Relaxed surfaces of NiFeB (C2)

Miller indices refer to the conventional cell with roughly a = 6.6 Å, b = 5.0 Å, c = 6.6 Å, beta = 100.4°. A slab's termination, or an adsorbate's site, needn't be the most stable one. Unless it was free, the lattice is the bulk crystal's, which may come from another functional.

A (001) slab (8 B, 8 Fe and 8 Ni atoms, net moment 16.7 μB), relaxed in RPBE with the first 17 atoms held:
24
Lattice="4.1579 0 0 1.0724 4.0172 0 0 0 26.1323" pbc="T T F"
Ni 3.163 1.297 5.884
B 1.115 0.868 6.19
Fe 1.13 2.977 6.298
Fe 3.211 3.483 7.427
B 2.156 1.615 7.662
Fe 4.249 1.143 8.011
Fe 1.171 3.035 9.061
B 3.254 2.519 9.392
Ni 2.226 0.631 9.607
Ni 4.305 1.212 10.724
B 4.344 3.341 10.991
Ni 2.253 2.83 11.258
Ni 2.278 0.671 12.375
B 0.189 0.165 12.589
Fe 4.385 2.31 12.921
Fe 2.339 2.833 14
B 1.309 0.963 14.268
Fe 3.391 0.458 14.535
Fe 4.459 2.361 15.602
B 2.384 1.84 15.979
Ni 2.403 3.979 16.181
Ni 3.386 0.565 17.305
B 3.437 2.643 17.419
Ni 1.375 2.187 17.736

A (001) slab with H added as an adsorbate (16 B, 16 Fe, 1 H and 16 Ni atoms, net moment 33.1 μB), relaxed in RPBE with the first 34 atoms held:
49
Lattice="-3.0855 4.0172 0 -5.2303 -4.0172 0 0 0 26.1323" pbc="T T F"
Ni -6.226 -2.72 5.884
Ni -5.153 1.297 5.884
B -4.116 -3.149 6.19
B -3.043 0.868 6.19
Fe -4.1 -1.04 6.298
Fe -3.028 2.977 6.298
Fe -6.178 -0.534 7.427
Fe -2.02 -0.534 7.427
B -6.16 1.615 7.662
B -2.002 1.615 7.662
Fe -5.139 -2.875 8.011
Fe -4.066 1.143 8.011
Fe -4.059 -0.982 9.061
Fe -2.987 3.035 9.061
B -6.135 -1.498 9.392
B -1.977 -1.498 9.392
Ni -6.09 0.631 9.607
Ni -1.932 0.631 9.607
Ni -5.083 -2.805 10.724
Ni -4.011 1.212 10.724
B -5.044 -0.676 10.991
B -0.887 -0.676 10.991
Ni -7.135 -1.188 11.258
Ni -2.977 -1.188 11.258
Ni -6.038 0.671 12.375
Ni -1.88 0.671 12.375
B -5.041 -3.852 12.589
B -3.969 0.165 12.589
Fe -5.003 -1.707 12.921
Fe -3.931 2.31 12.921
Fe -7.05 -1.184 14
Fe -2.892 -1.184 14
B -7.006 0.963 14.268
B -2.849 0.963 14.268
Fe -0.766 0.448 14.537
Fe -4.921 0.464 14.538
Fe -4.92 -1.655 15.587
Fe -3.872 2.357 15.642
B -2.849 -2.169 15.987
B -1.759 1.836 15.966
Ni -6.979 -0.038 16.164
Ni -2.826 -0.027 16.17
Ni -4.919 0.523 17.279
Ni -0.746 0.559 17.283
B -5.928 -1.383 17.401
B -1.804 -1.349 17.514
Ni -2.73 2.179 17.726
Ni -3.878 -1.839 17.757
H -2.407 -1.54 18.651

A (001) slab with H added as an adsorbate (16 B, 16 Fe, 1 H and 16 Ni atoms, net moment 33 μB), relaxed in RPBE with the first 34 atoms held:
49
Lattice="-3.0855 4.0172 0 -5.2303 -4.0172 0 0 0 26.1323" pbc="T T F"
Ni -3.854 -1.835 5.896
Ni -2.781 2.182 5.896
B -5.949 -1.378 6.213
B -4.877 2.639 6.213
Ni -4.928 0.561 6.328
Ni -0.77 0.561 6.328
Ni -6.983 -0.042 7.451
Ni -2.825 -0.042 7.451
B -2.846 -2.182 7.655
B -1.773 1.836 7.655
Fe -4.928 -1.661 8.029
Fe -3.856 2.357 8.029
Fe -4.921 0.451 9.096
Fe -0.763 0.451 9.096
B -7.006 0.963 9.364
B -2.849 0.963 9.364
Fe -7.05 -1.184 9.633
Fe -2.892 -1.184 9.633
Fe -5.003 -1.707 10.712
Fe -3.931 2.31 10.712
B -5.041 -3.852 11.043
B -3.969 0.165 11.043
Ni -6.038 0.671 11.258
Ni -1.88 0.671 11.258
Ni -7.135 -1.188 12.375
Ni -2.977 -1.188 12.375
B -5.044 -0.676 12.641
B -0.887 -0.676 12.641
Ni -5.083 -2.805 12.908
Ni -4.011 1.212 12.908
Ni -6.09 0.631 14.025
Ni -1.932 0.631 14.025
B -6.135 -1.498 14.24
B -1.977 -1.498 14.24
Fe -4.051 -0.986 14.569
Fe -2.978 3.037 14.566
Fe -5.14 -2.872 15.615
Fe -4.063 1.138 15.591
B -6.164 1.608 15.96
B -2.003 1.632 15.964
Fe -6.168 -0.518 16.22
Fe -2.028 -0.523 16.233
Fe -4.117 -1.027 17.336
Fe -3.018 2.985 17.34
B -4.117 -3.148 17.436
B -3.069 0.91 17.415
Ni -6.225 -2.698 17.743
Ni -5.133 1.358 17.741
H -1.568 -1.048 18.013

A (001) slab with H added as an adsorbate (16 B, 16 Fe, 1 H and 16 Ni atoms, net moment 33.2 μB), relaxed in RPBE with the first 34 atoms held:
49
Lattice="-3.0855 4.0172 0 -5.2303 -4.0172 0 0 0 26.1323" pbc="T T F"
Ni -6.226 -2.72 5.884
Ni -5.153 1.297 5.884
B -4.116 -3.149 6.19
B -3.043 0.868 6.19
Fe -4.1 -1.04 6.298
Fe -3.028 2.977 6.298
Fe -6.178 -0.534 7.427
Fe -2.02 -0.534 7.427
B -6.16 1.615 7.662
B -2.002 1.615 7.662
Fe -5.139 -2.875 8.011
Fe -4.066 1.143 8.011
Fe -4.059 -0.982 9.061
Fe -2.987 3.035 9.061
B -6.135 -1.498 9.392
B -1.977 -1.498 9.392
Ni -6.09 0.631 9.607
Ni -1.932 0.631 9.607
Ni -5.083 -2.805 10.724
Ni -4.011 1.212 10.724
B -5.044 -0.676 10.991
B -0.887 -0.676 10.991
Ni -7.135 -1.188 11.258
Ni -2.977 -1.188 11.258
Ni -6.038 0.671 12.375
Ni -1.88 0.671 12.375
B -5.041 -3.852 12.589
B -3.969 0.165 12.589
Fe -5.003 -1.707 12.921
Fe -3.931 2.31 12.921
Fe -7.05 -1.184 14
Fe -2.892 -1.184 14
B -7.006 0.963 14.268
B -2.849 0.963 14.268
Fe -4.93 0.453 14.534
Fe -0.764 0.461 14.527
Fe -4.93 -1.66 15.599
Fe -3.865 2.374 15.579
B -5.928 1.82 15.977
B -1.774 1.836 15.967
Ni -6.977 -0.058 16.206
Ni -2.837 -0.039 16.183
Ni -0.762 0.54 17.29
B -5.965 -1.405 17.415
Ni -4.939 0.538 17.366
B -4.858 2.615 17.385
Ni -3.857 -1.834 17.738
Ni -2.822 2.094 17.741
H -3.459 0.526 18.059

A (001) slab with OH added as an adsorbate (16 B, 16 Fe, 1 H, 16 Ni and 1 O atoms, net moment 33.5 μB), relaxed in RPBE with the first 34 atoms held:
50
Lattice="-3.0855 4.0172 0 -5.2303 -4.0172 0 0 0 26.1323" pbc="T T F"
Ni -6.226 -2.72 5.884
Ni -5.153 1.297 5.884
B -4.116 -3.149 6.19
B -3.043 0.868 6.19
Fe -4.1 -1.04 6.298
Fe -3.028 2.977 6.298
Fe -6.178 -0.534 7.427
Fe -2.02 -0.534 7.427
B -6.16 1.615 7.662
B -2.002 1.615 7.662
Fe -5.139 -2.875 8.011
Fe -4.066 1.143 8.011
Fe -4.059 -0.982 9.061
Fe -2.987 3.035 9.061
B -6.135 -1.498 9.392
B -1.977 -1.498 9.392
Ni -6.09 0.631 9.607
Ni -1.932 0.631 9.607
Ni -5.083 -2.805 10.724
Ni -4.011 1.212 10.724
B -5.044 -0.676 10.991
B -0.887 -0.676 10.991
Ni -7.135 -1.188 11.258
Ni -2.977 -1.188 11.258
Ni -6.038 0.671 12.375
Ni -1.88 0.671 12.375
B -5.041 -3.852 12.589
B -3.969 0.165 12.589
Fe -5.003 -1.707 12.921
Fe -3.931 2.31 12.921
Fe -7.05 -1.184 14
Fe -2.892 -1.184 14
B -7.006 0.963 14.268
B -2.849 0.963 14.268
Fe -0.769 0.436 14.534
Fe -4.911 0.46 14.533
Fe -4.935 -1.658 15.564
Fe -3.895 2.353 15.685
B -2.933 -2.215 15.903
B -1.739 1.809 15.948
Ni -6.969 -0.067 16.17
Ni -2.802 -0.053 16.181
Ni -4.909 0.63 17.234
Ni -0.712 0.54 17.282
B -5.917 -1.386 17.38
Ni -3.916 -1.791 17.716
Ni -2.696 2.136 17.728
B -4.72 2.745 17.877
O -2.389 -1.269 19.118
H -2.548 -0.347 19.407

A (001) slab (16 B, 16 Fe and 16 Ni atoms, net moment 33.2 μB), relaxed in RPBE with the first 34 atoms held:
48
Lattice="-3.0855 4.0172 0 -5.2303 -4.0172 0 0 0 26.1323" pbc="T T F"
Ni -6.226 -2.72 5.884
Ni -5.153 1.297 5.884
B -4.116 -3.149 6.19
B -3.043 0.868 6.19
Fe -4.1 -1.04 6.298
Fe -3.028 2.977 6.298
Fe -6.178 -0.534 7.427
Fe -2.02 -0.534 7.427
B -6.16 1.615 7.662
B -2.002 1.615 7.662
Fe -5.139 -2.875 8.011
Fe -4.066 1.143 8.011
Fe -4.059 -0.982 9.061
Fe -2.987 3.035 9.061
B -6.135 -1.498 9.392
B -1.977 -1.498 9.392
Ni -6.09 0.631 9.607
Ni -1.932 0.631 9.607
Ni -5.083 -2.805 10.724
Ni -4.011 1.212 10.724
B -5.044 -0.676 10.991
B -0.887 -0.676 10.991
Ni -7.135 -1.188 11.258
Ni -2.977 -1.188 11.258
Ni -6.038 0.671 12.375
Ni -1.88 0.671 12.375
B -5.041 -3.852 12.589
B -3.969 0.165 12.589
Fe -5.003 -1.707 12.921
Fe -3.931 2.31 12.921
Fe -7.05 -1.184 14
Fe -2.892 -1.184 14
B -7.006 0.963 14.268
B -2.849 0.963 14.268
Fe -4.925 0.458 14.535
Fe -0.768 0.459 14.535
Fe -4.928 -1.656 15.602
Fe -3.856 2.36 15.602
B -2.847 -2.177 15.978
B -1.773 1.84 15.979
Ni -6.985 -0.039 16.182
Ni -2.826 -0.038 16.181
Ni -4.928 0.566 17.303
Ni -0.771 0.565 17.304
B -5.949 -1.373 17.418
B -1.791 -1.374 17.419
Ni -3.856 -1.83 17.736
Ni -2.784 2.188 17.736
